Relaxed surfaces of Ag2CdSnTe3S (Cm)

Miller indices refer to the conventional cell with roughly a = 8.9 Å, b = 9.1 Å, c = 7.7 Å, beta = 124.8°. A slab's termination, or an adsorbate's site, needn't be the most stable one. Unless it was free, the lattice is the bulk crystal's, which may come from another functional.

A (11-1) slab (8 Ag, 4 Cd, 4 S, 4 Sn and 12 Te atoms), relaxed in r2SCAN+rVV10 with the first 10 atoms held:
32
Lattice="6.2362 0 0 3.0943 7.0645 0 0 0 35.5646" pbc="T T F"
S 6.085 1.421 14.654
Ag 4.711 3.427 15.251
Te 6.03 5.718 16.039
Sn 1.239 0.767 16.575
Te 2.779 2.999 17.218
Ag 7.404 4.979 18.346
Te 6.01 0.038 18.801
Cd 4.407 2.283 19.441
S 5.941 4.216 20.228
Ag 4.568 6.221 20.824
Te 2.978 1.648 6.946
Ag 1.309 0.065 8.188
Cd 2.031 3.491 8.685
Ag 4.114 0.828 9.297
S 2.852 5.79 9.43
Te 5.93 2.888 10.253
Sn 4.47 5.08 11.153
Te 2.927 0.227 11.756
Ag 1.077 2.189 12.542
Te 2.923 4.186 13.26
Cd 7.712 6.52 13.905
Te 2.828 1.434 21.616
Sn 7.348 3.55 22.12
Te 2.625 5.768 22.857
Ag 4.056 0.682 24.003
Te 5.942 2.74 24.339
Cd 4.267 4.89 25.042
S 2.328 0.054 25.744
Ag 1.251 2.256 26.618
Sn 7.639 6.587 26.677
Te 3.24 3.901 27.492
Te 5.125 1.876 28.149

A (130) slab (12 Ag, 6 Cd, 6 S, 6 Sn and 18 Te atoms), relaxed in r2SCAN+rVV10 with the first 18 atoms held:
48
Lattice="7.6344 0 0 -0.2871 11.6996 0 0 0 30.4893" pbc="T T F"
Sn 6.509 5.067 12.294
Te -0.134 9.988 12.698
Ag 4.863 9.274 13.239
Te 6.683 2.495 13.354
Cd 4.02 1.564 13.738
Te 5.051 6.64 14.036
Ag 2.414 5.752 14.156
S 3.637 10.871 14.725
Sn 1.323 10.1 15.043
Te 2.602 3.321 15.447
Ag -0.035 2.608 15.988
Te 1.497 7.529 16.103
Cd 6.469 6.598 16.487
Te -0.134 11.673 16.785
Ag 4.863 10.786 16.905
S 6.374 4.205 17.474
Sn 4.059 3.434 17.791
Te 5.051 8.355 18.196
Te 2.174 0.667 7.446
Te 1.6 3.386 7.736
Te 0.499 8.103 8.061
Ag -0.115 10.676 8.574
Cd 6.79 3.171 8.995
S 6.125 0.739 9.185
Ag 5.805 8.269 9.311
Sn 3.792 0.155 9.717
Te 5.154 5.238 9.871
Ag 2.537 4.266 10.296
Te 3.744 9.268 10.683
Cd 1.015 8.133 10.777
Ag 7.478 0.687 11.319
Te 2.458 1.759 11.48
S 1.201 5.78 11.911
Ag 2.435 7.628 18.765
Te 4.273 0.87 18.882
Cd 1.522 0.127 19.207
Te 2.581 4.98 19.551
Ag 7.431 4.194 19.765
S 1.07 9.321 20.035
Sn 6.448 8.441 20.591
Te 0.296 1.775 21.09
Ag 5.326 0.774 21.548
Cd 4.547 4.496 21.466
Ag 2.85 9.795 21.566
Te 6.879 5.982 21.809
Te 5.262 9.919 22.596
Sn 2.464 0.865 22.781
S 4.211 2.57 22.998
